Relaxed surfaces of CaV2O6 (Pbcn)

Miller indices refer to the conventional cell with roughly a = 14.5 Å, b = 5.6 Å, c = 5.0 Å. A slab's termination, or an adsorbate's site, needn't be the most stable one. Unless it was free, the lattice is the bulk crystal's, which may come from another functional.

A (010) slab (8 Ca, 48 O and 16 V atoms), relaxed in r2SCAN:
72
Lattice="5.0087 0 0 0 14.1834 0 0 0 25.7988" pbc="T T F"
O 0.645 1.749 7.288
O 1.859 12.434 7.288
O 4.558 5.642 7.759
O 2.955 8.542 7.759
O 3.016 3.422 8.048
O 4.497 10.761 8.048
V 1.517 2.452 8.46
V 0.988 11.732 8.46
Ca 1.252 7.092 8.627
Ca 3.756 0 8.698
V 3.968 4.667 8.914
V 3.545 9.516 8.914
O 0.478 3.562 9.31
O 2.027 10.621 9.31
O 2.021 1.191 9.454
O 0.483 12.993 9.454
O 2.623 5.596 9.619
O 4.89 8.587 9.619
O 0.115 5.689 10.348
O 2.39 8.494 10.348
O 4.442 1.316 10.639
O 3.071 12.868 10.639
O 3.038 3.572 10.962
O 4.475 10.611 10.962
V 1.424 4.737 11.104
V 1.081 9.446 11.104
Ca 1.252 0 11.391
Ca 3.756 7.092 11.539
V 3.957 2.366 11.81
V 3.556 11.817 11.81
O 0.536 3.556 11.999
O 1.969 10.627 11.999
O 1.928 5.809 12.247
O 0.577 8.375 12.247
O 2.639 1.465 12.576
O 4.874 12.718 12.576
O 0.135 1.465 13.223
O 2.37 12.718 13.223
O 4.432 5.809 13.552
O 3.081 8.375 13.552
O 3.04 3.556 13.8
O 4.473 10.627 13.8
V 1.453 2.366 13.989
V 1.052 11.817 13.989
Ca 1.252 7.092 14.26
Ca 3.756 0 14.408
V 3.928 4.737 14.695
V 3.585 9.446 14.695
O 0.534 3.572 14.837
O 1.97 10.611 14.837
O 1.938 1.316 15.159
O 0.567 12.868 15.159
O 2.619 5.689 15.451
O 4.894 8.494 15.451
O 0.118 5.596 16.18
O 2.386 8.587 16.18
O 4.526 1.191 16.345
O 2.987 12.993 16.345
O 2.982 3.562 16.489
O 4.531 10.621 16.489
V 1.464 4.667 16.885
V 1.041 9.516 16.885
Ca 1.252 0 17.101
Ca 3.756 7.092 17.172
V 4.021 2.452 17.339
V 3.492 11.732 17.339
O 0.512 3.422 17.751
O 1.993 10.761 17.751
O 2.054 5.642 18.04
O 0.451 8.542 18.04
O 3.149 1.749 18.511
O 4.364 12.434 18.511

A (010) slab with OH added as an adsorbate (8 Ca, 1 H, 49 O and 16 V atoms, net moment 1 μB), relaxed in r2SCAN with the first 50 atoms held:
74
Lattice="5.0087 0 0 0 14.1834 0 0 0 25.7988" pbc="T T F"
O 0.645 1.749 6.038
O 1.859 12.434 6.038
O 4.558 5.642 6.509
O 2.955 8.542 6.509
O 3.016 3.422 6.798
O 4.497 10.761 6.798
V 1.517 2.452 7.21
V 0.988 11.732 7.21
Ca 3.756 0 7.448
Ca 1.252 7.092 7.377
V 3.968 4.667 7.664
V 3.545 9.516 7.664
O 0.478 3.562 8.06
O 2.027 10.621 8.06
O 2.021 1.191 8.204
O 0.483 12.993 8.204
O 2.623 5.596 8.369
O 4.89 8.587 8.369
O 0.115 5.689 9.098
O 2.39 8.494 9.098
O 4.442 1.316 9.389
O 3.071 12.868 9.389
O 3.038 3.572 9.712
O 4.475 10.611 9.712
V 1.424 4.737 9.854
V 1.081 9.446 9.854
Ca 1.252 0 10.141
Ca 3.756 7.092 10.289
V 3.957 2.366 10.56
V 3.556 11.817 10.56
O 0.536 3.556 10.749
O 1.969 10.627 10.749
O 1.928 5.809 10.997
O 0.577 8.375 10.997
O 2.639 1.465 11.326
O 4.874 12.718 11.326
O 0.135 1.465 11.973
O 2.37 12.718 11.973
O 4.432 5.809 12.302
O 3.081 8.375 12.302
O 3.04 3.556 12.55
O 4.473 10.627 12.55
V 1.453 2.366 12.739
V 1.052 11.817 12.739
Ca 1.252 7.092 13.01
Ca 3.756 0 13.158
V 3.928 4.737 13.445
V 3.585 9.446 13.445
O 0.534 3.572 13.587
O 1.97 10.611 13.587
O 1.908 1.316 13.898
O 0.545 12.853 13.908
O 2.577 5.629 14.227
O 4.888 8.476 14.204
O 0.05 5.559 14.937
O 2.376 8.579 14.933
O 4.419 1.24 15.065
O 2.949 12.998 15.106
O 4.504 10.612 15.213
O 2.788 3.486 15.626
V 1.033 9.527 15.628
V 1.549 4.74 15.661
Ca 3.787 7.127 15.953
Ca 1.024 14.052 16.031
V 3.475 11.739 16.067
V 3.869 2.127 16.346
O 0.195 3.728 16.47
O 1.974 10.773 16.495
O 2.04 5.774 16.813
O 0.443 8.573 16.8
O 2.622 1.277 16.995
O 4.408 12.436 17.206
O 0.084 1.564 17.617
H 0.942 2 17.734

A (010) slab with OH added as an adsorbate (8 Ca, 1 H, 49 O and 16 V atoms, net moment 1 μB), relaxed in r2SCAN with the first 50 atoms held:
74
Lattice="5.0087 0 0 0 14.1834 0 0 0 25.7988" pbc="T T F"
O 0.645 1.749 6.038
O 1.859 12.434 6.038
O 4.558 5.642 6.509
O 2.955 8.542 6.509
O 3.016 3.422 6.798
O 4.497 10.761 6.798
V 1.517 2.452 7.21
V 0.988 11.732 7.21
Ca 3.756 0 7.448
Ca 1.252 7.092 7.377
V 3.968 4.667 7.664
V 3.545 9.516 7.664
O 0.478 3.562 8.06
O 2.027 10.621 8.06
O 2.021 1.191 8.204
O 0.483 12.993 8.204
O 2.623 5.596 8.369
O 4.89 8.587 8.369
O 0.115 5.689 9.098
O 2.39 8.494 9.098
O 4.442 1.316 9.389
O 3.071 12.868 9.389
O 3.038 3.572 9.712
O 4.475 10.611 9.712
V 1.424 4.737 9.854
V 1.081 9.446 9.854
Ca 1.252 0 10.141
Ca 3.756 7.092 10.289
V 3.957 2.366 10.56
V 3.556 11.817 10.56
O 0.536 3.556 10.749
O 1.969 10.627 10.749
O 1.928 5.809 10.997
O 0.577 8.375 10.997
O 2.639 1.465 11.326
O 4.874 12.718 11.326
O 0.135 1.465 11.973
O 2.37 12.718 11.973
O 4.432 5.809 12.302
O 3.081 8.375 12.302
O 3.04 3.556 12.55
O 4.473 10.627 12.55
V 1.453 2.366 12.739
V 1.052 11.817 12.739
Ca 1.252 7.092 13.01
Ca 3.756 0 13.158
V 3.928 4.737 13.445
V 3.585 9.446 13.445
O 0.534 3.572 13.587
O 1.97 10.611 13.587
O 1.918 1.306 13.898
O 0.565 12.869 13.909
O 2.602 5.654 14.194
O 4.913 8.516 14.198
O 0.074 5.63 14.87
O 2.403 8.593 14.957
O 3.066 13.015 15.107
O 4.516 10.623 15.223
O 2.981 3.554 15.4
O 4.598 1.23 15.537
V 1.39 4.658 15.621
V 1.03 9.499 15.614
Ca 3.708 7.002 15.956
Ca 1.108 13.82 16.023
V 3.494 11.716 16.087
O 0.493 3.428 16.365
V 3.701 2.469 16.505
O 1.952 10.833 16.466
O 2.569 1.274 16.804
O 1.934 5.67 16.795
O 0.44 8.555 16.784
O 4.401 12.389 17.271
O 3.816 3.076 18.199
H 3.087 2.774 18.753

A (010) slab with OH added as an adsorbate (8 Ca, 1 H, 49 O and 16 V atoms, net moment 1 μB), relaxed in r2SCAN with the first 50 atoms held:
74
Lattice="5.0087 0 0 0 14.1834 0 0 0 25.7988" pbc="T T F"
O 0.645 1.749 6.038
O 1.859 12.434 6.038
O 4.558 5.642 6.509
O 2.955 8.542 6.509
O 3.016 3.422 6.798
O 4.497 10.761 6.798
V 1.517 2.452 7.21
V 0.988 11.732 7.21
Ca 3.756 0 7.448
Ca 1.252 7.092 7.377
V 3.968 4.667 7.664
V 3.545 9.516 7.664
O 0.478 3.562 8.06
O 2.027 10.621 8.06
O 2.021 1.191 8.204
O 0.483 12.993 8.204
O 2.623 5.596 8.369
O 4.89 8.587 8.369
O 0.115 5.689 9.098
O 2.39 8.494 9.098
O 4.442 1.316 9.389
O 3.071 12.868 9.389
O 3.038 3.572 9.712
O 4.475 10.611 9.712
V 1.424 4.737 9.854
V 1.081 9.446 9.854
Ca 1.252 0 10.141
Ca 3.756 7.092 10.289
V 3.957 2.366 10.56
V 3.556 11.817 10.56
O 0.536 3.556 10.749
O 1.969 10.627 10.749
O 1.928 5.809 10.997
O 0.577 8.375 10.997
O 2.639 1.465 11.326
O 4.874 12.718 11.326
O 0.135 1.465 11.973
O 2.37 12.718 11.973
O 4.432 5.809 12.302
O 3.081 8.375 12.302
O 3.04 3.556 12.55
O 4.473 10.627 12.55
V 1.453 2.366 12.739
V 1.052 11.817 12.739
Ca 1.252 7.092 13.01
Ca 3.756 0 13.158
V 3.928 4.737 13.445
V 3.585 9.446 13.445
O 0.534 3.572 13.587
O 1.97 10.611 13.587
O 1.97 1.315 13.896
O 0.599 12.881 13.909
O 2.577 5.64 14.21
O 4.946 8.528 14.197
O 0.053 5.555 14.942
O 2.487 8.607 14.9
O 4.545 1.232 15.021
O 2.936 3.492 15.295
O 3.052 13.015 15.254
O 4.556 10.714 15.387
V 1.453 4.654 15.622
V 0.977 9.42 15.591
Ca 1.402 0.221 15.855
Ca 3.721 7.083 15.938
V 4.025 2.413 16.085
V 3.425 11.693 16.202
O 0.468 3.349 16.513
O 2.049 10.773 16.523
O 2.016 5.61 16.799
O 0.467 8.449 16.788
O 3.209 1.518 17.244
H 4.121 0.137 17.616
O 4.819 13.603 17.554
O 4.067 12.397 17.756

A (010) slab with OH added as an adsorbate (8 Ca, 1 H, 49 O and 16 V atoms, net moment 1 μB), relaxed in r2SCAN with the first 50 atoms held:
74
Lattice="5.0087 0 0 0 14.1834 0 0 0 25.7988" pbc="T T F"
O 0.645 1.749 6.038
O 1.859 12.434 6.038
O 4.558 5.642 6.509
O 2.955 8.542 6.509
O 3.016 3.422 6.798
O 4.497 10.761 6.798
V 1.517 2.452 7.21
V 0.988 11.732 7.21
Ca 3.756 0 7.448
Ca 1.252 7.092 7.377
V 3.968 4.667 7.664
V 3.545 9.516 7.664
O 0.478 3.562 8.06
O 2.027 10.621 8.06
O 2.021 1.191 8.204
O 0.483 12.993 8.204
O 2.623 5.596 8.369
O 4.89 8.587 8.369
O 0.115 5.689 9.098
O 2.39 8.494 9.098
O 4.442 1.316 9.389
O 3.071 12.868 9.389
O 3.038 3.572 9.712
O 4.475 10.611 9.712
V 1.424 4.737 9.854
V 1.081 9.446 9.854
Ca 1.252 0 10.141
Ca 3.756 7.092 10.289
V 3.957 2.366 10.56
V 3.556 11.817 10.56
O 0.536 3.556 10.749
O 1.969 10.627 10.749
O 1.928 5.809 10.997
O 0.577 8.375 10.997
O 2.639 1.465 11.326
O 4.874 12.718 11.326
O 0.135 1.465 11.973
O 2.37 12.718 11.973
O 4.432 5.809 12.302
O 3.081 8.375 12.302
O 3.04 3.556 12.55
O 4.473 10.627 12.55
V 1.453 2.366 12.739
V 1.052 11.817 12.739
Ca 1.252 7.092 13.01
Ca 3.756 0 13.158
V 3.928 4.737 13.445
V 3.585 9.446 13.445
O 0.534 3.572 13.587
O 1.97 10.611 13.587
O 1.929 1.323 13.92
O 0.557 12.889 13.891
O 2.637 5.715 14.2
O 4.999 8.618 14.206
O 0.167 5.647 14.925
O 2.584 8.695 14.933
O 3.011 12.952 15.004
O 4.505 1.184 15.217
O 3.1 3.627 15.288
V 1.559 4.781 15.614
V 1.044 9.508 15.629
O 4.706 10.884 15.557
Ca 1.179 14.013 15.815
Ca 3.833 7.186 15.953
V 4.181 2.554 16.141
V 3.458 11.83 16.155
O 0.681 3.466 16.459
O 2.115 10.897 16.585
O 2.112 5.744 16.789
O 0.539 8.519 16.817
O 4.248 12.936 17.417
O 3.526 1.999 17.533
H 3.337 0.472 17.718
O 3.024 13.684 17.717

A (010) slab with OH added as an adsorbate (8 Ca, 1 H, 49 O and 16 V atoms, net moment 1 μB), relaxed in r2SCAN with the first 50 atoms held:
74
Lattice="5.0087 0 0 0 14.1834 0 0 0 25.7988" pbc="T T F"
O 0.645 1.749 6.038
O 1.859 12.434 6.038
O 4.558 5.642 6.509
O 2.955 8.542 6.509
O 3.016 3.422 6.798
O 4.497 10.761 6.798
V 1.517 2.452 7.21
V 0.988 11.732 7.21
Ca 3.756 0 7.448
Ca 1.252 7.092 7.377
V 3.968 4.667 7.664
V 3.545 9.516 7.664
O 0.478 3.562 8.06
O 2.027 10.621 8.06
O 2.021 1.191 8.204
O 0.483 12.993 8.204
O 2.623 5.596 8.369
O 4.89 8.587 8.369
O 0.115 5.689 9.098
O 2.39 8.494 9.098
O 4.442 1.316 9.389
O 3.071 12.868 9.389
O 3.038 3.572 9.712
O 4.475 10.611 9.712
V 1.424 4.737 9.854
V 1.081 9.446 9.854
Ca 1.252 0 10.141
Ca 3.756 7.092 10.289
V 3.957 2.366 10.56
V 3.556 11.817 10.56
O 0.536 3.556 10.749
O 1.969 10.627 10.749
O 1.928 5.809 10.997
O 0.577 8.375 10.997
O 2.639 1.465 11.326
O 4.874 12.718 11.326
O 0.135 1.465 11.973
O 2.37 12.718 11.973
O 4.432 5.809 12.302
O 3.081 8.375 12.302
O 3.04 3.556 12.55
O 4.473 10.627 12.55
V 1.453 2.366 12.739
V 1.052 11.817 12.739
Ca 1.252 7.092 13.01
Ca 3.756 0 13.158
V 3.928 4.737 13.445
V 3.585 9.446 13.445
O 0.534 3.572 13.587
O 1.97 10.611 13.587
O 1.921 1.309 13.896
O 0.56 12.865 13.91
O 2.606 5.657 14.195
O 4.909 8.51 14.199
O 0.083 5.633 14.87
O 2.396 8.594 14.955
O 3.051 13.004 15.102
O 4.506 10.614 15.218
O 3 3.568 15.427
O 4.584 1.213 15.509
V 1.403 4.674 15.63
V 1.023 9.496 15.613
Ca 3.712 7.013 15.941
Ca 1.082 13.788 16.04
V 3.481 11.709 16.081
O 0.513 3.45 16.383
V 3.704 2.436 16.498
O 1.937 10.832 16.466
O 2.564 1.244 16.765
O 1.946 5.694 16.801
O 0.435 8.553 16.785
O 4.392 12.381 17.262
O 3.852 2.939 18.212
H 4.639 3.481 18.352

A (010) slab (8 Ca, 48 O and 16 V atoms), relaxed in r2SCAN with the first 50 atoms held:
72
Lattice="5.0087 0 0 0 14.1834 0 0 0 25.7988" pbc="T T F"
O 0.645 1.749 6.038
O 1.859 12.434 6.038
O 4.558 5.642 6.509
O 2.955 8.542 6.509
O 3.016 3.422 6.798
O 4.497 10.761 6.798
V 1.517 2.452 7.21
V 0.988 11.732 7.21
Ca 3.756 0 7.448
Ca 1.252 7.092 7.377
V 3.968 4.667 7.664
V 3.545 9.516 7.664
O 0.478 3.562 8.06
O 2.027 10.621 8.06
O 2.021 1.191 8.204
O 0.483 12.993 8.204
O 2.623 5.596 8.369
O 4.89 8.587 8.369
O 0.115 5.689 9.098
O 2.39 8.494 9.098
O 4.442 1.316 9.389
O 3.071 12.868 9.389
O 3.038 3.572 9.712
O 4.475 10.611 9.712
V 1.424 4.737 9.854
V 1.081 9.446 9.854
Ca 1.252 0 10.141
Ca 3.756 7.092 10.289
V 3.957 2.366 10.56
V 3.556 11.817 10.56
O 0.536 3.556 10.749
O 1.969 10.627 10.749
O 1.928 5.809 10.997
O 0.577 8.375 10.997
O 2.639 1.465 11.326
O 4.874 12.718 11.326
O 0.135 1.465 11.973
O 2.37 12.718 11.973
O 4.432 5.809 12.302
O 3.081 8.375 12.302
O 3.04 3.556 12.55
O 4.473 10.627 12.55
V 1.453 2.366 12.739
V 1.052 11.817 12.739
Ca 1.252 7.092 13.01
Ca 3.756 0 13.158
V 3.928 4.737 13.445
V 3.585 9.446 13.445
O 0.534 3.572 13.587
O 1.97 10.611 13.587
O 1.971 1.333 13.909
O 0.573 12.864 13.9
O 2.603 5.669 14.204
O 4.868 8.453 14.2
O 2.339 8.552 14.908
O 0.103 5.572 14.957
O 4.561 1.189 15.112
O 3.009 3.55 15.23
O 2.981 13.022 15.17
O 4.455 10.564 15.255
V 1.467 4.66 15.625
V 0.97 9.452 15.626
Ca 1.514 0.294 15.932
Ca 3.719 7.101 15.923
V 4.043 2.449 16.085
V 3.383 11.668 16.111
O 0.547 3.373 16.504
O 1.88 10.708 16.474
O 2.053 5.611 16.794
O 0.413 8.464 16.792
O 3.102 1.722 17.214
O 4.082 12.218 17.443

A (010) slab (8 Ca, 48 O and 16 V atoms), relaxed in HSE06+D4 with the first 50 atoms held:
72
Lattice="5.0087 0 0 0 14.1834 0 0 0 25.7988" pbc="T T F"
O 0.645 1.749 6.038
O 1.859 12.434 6.038
O 4.558 5.642 6.509
O 2.955 8.542 6.509
O 3.016 3.422 6.798
O 4.497 10.761 6.798
V 1.517 2.452 7.21
V 0.988 11.732 7.21
Ca 3.756 0 7.448
Ca 1.252 7.092 7.377
V 3.968 4.667 7.664
V 3.545 9.516 7.664
O 0.478 3.562 8.06
O 2.027 10.621 8.06
O 2.021 1.191 8.204
O 0.483 12.993 8.204
O 2.623 5.596 8.369
O 4.89 8.587 8.369
O 0.115 5.689 9.098
O 2.39 8.494 9.098
O 4.442 1.316 9.389
O 3.071 12.868 9.389
O 3.038 3.572 9.712
O 4.475 10.611 9.712
V 1.424 4.737 9.854
V 1.081 9.446 9.854
Ca 1.252 0 10.141
Ca 3.756 7.092 10.289
V 3.957 2.366 10.56
V 3.556 11.817 10.56
O 0.536 3.556 10.749
O 1.969 10.627 10.749
O 1.928 5.809 10.997
O 0.577 8.375 10.997
O 2.639 1.465 11.326
O 4.874 12.718 11.326
O 0.135 1.465 11.973
O 2.37 12.718 11.973
O 4.432 5.809 12.302
O 3.081 8.375 12.302
O 3.04 3.556 12.55
O 4.473 10.627 12.55
V 1.453 2.366 12.739
V 1.052 11.817 12.739
Ca 1.252 7.092 13.01
Ca 3.756 0 13.158
V 3.928 4.737 13.445
V 3.585 9.446 13.445
O 0.534 3.572 13.587
O 1.97 10.611 13.587
O 1.97 1.348 13.89
O 0.568 12.847 13.875
O 2.613 5.665 14.188
O 4.863 8.46 14.182
O 0.118 5.57 14.942
O 2.331 8.552 14.889
O 4.573 1.198 15.138
O 3.041 3.561 15.213
O 4.432 10.56 15.242
O 2.966 13.035 15.189
V 1.486 4.673 15.59
V 0.962 9.455 15.587
Ca 1.584 0.38 15.946
Ca 3.728 7.112 15.878
V 4.082 2.483 16.069
V 3.354 11.658 16.083
O 1.856 10.702 16.425
O 0.588 3.384 16.467
O 2.058 5.611 16.747
O 0.417 8.481 16.744
O 3.161 1.8 17.218
O 4.011 12.159 17.431

A (010) slab with OH added as an adsorbate (8 Ca, 1 H, 49 O and 16 V atoms, net moment 1 μB), relaxed in HSE06+D4 with the first 50 atoms held:
74
Lattice="5.0087 0 0 0 14.1834 0 0 0 25.7988" pbc="T T F"
O 0.645 1.749 6.038
O 1.859 12.434 6.038
O 4.558 5.642 6.509
O 2.955 8.542 6.509
O 3.016 3.422 6.798
O 4.497 10.761 6.798
V 1.517 2.452 7.21
V 0.988 11.732 7.21
Ca 3.756 0 7.448
Ca 1.252 7.092 7.377
V 3.968 4.667 7.664
V 3.545 9.516 7.664
O 0.478 3.562 8.06
O 2.027 10.621 8.06
O 2.021 1.191 8.204
O 0.483 12.993 8.204
O 2.623 5.596 8.369
O 4.89 8.587 8.369
O 0.115 5.689 9.098
O 2.39 8.494 9.098
O 4.442 1.316 9.389
O 3.071 12.868 9.389
O 3.038 3.572 9.712
O 4.475 10.611 9.712
V 1.424 4.737 9.854
V 1.081 9.446 9.854
Ca 1.252 0 10.141
Ca 3.756 7.092 10.289
V 3.957 2.366 10.56
V 3.556 11.817 10.56
O 0.536 3.556 10.749
O 1.969 10.627 10.749
O 1.928 5.809 10.997
O 0.577 8.375 10.997
O 2.639 1.465 11.326
O 4.874 12.718 11.326
O 0.135 1.465 11.973
O 2.37 12.718 11.973
O 4.432 5.809 12.302
O 3.081 8.375 12.302
O 3.04 3.556 12.55
O 4.473 10.627 12.55
V 1.453 2.366 12.739
V 1.052 11.817 12.739
Ca 1.252 7.092 13.01
Ca 3.756 0 13.158
V 3.928 4.737 13.445
V 3.585 9.446 13.445
O 0.534 3.572 13.587
O 1.97 10.611 13.587
O 1.901 1.328 13.878
O 0.55 12.841 13.889
O 2.577 5.619 14.21
O 4.88 8.481 14.185
O 0.038 5.54 14.924
O 2.368 8.578 14.911
O 4.4 1.243 15.062
O 2.945 12.988 15.112
O 4.49 10.603 15.198
O 2.762 3.489 15.637
V 1.549 4.742 15.622
V 1.03 9.522 15.593
Ca 3.785 7.125 15.907
V 3.457 11.719 16.042
Ca 1.003 14.041 16.027
V 3.841 2.116 16.327
O 0.181 3.731 16.45
O 1.959 10.756 16.454
O 2.021 5.768 16.76
O 0.449 8.579 16.75
O 2.601 1.275 16.95
O 4.365 12.386 17.193
O 0.041 1.548 17.592
H 0.89 1.994 17.703
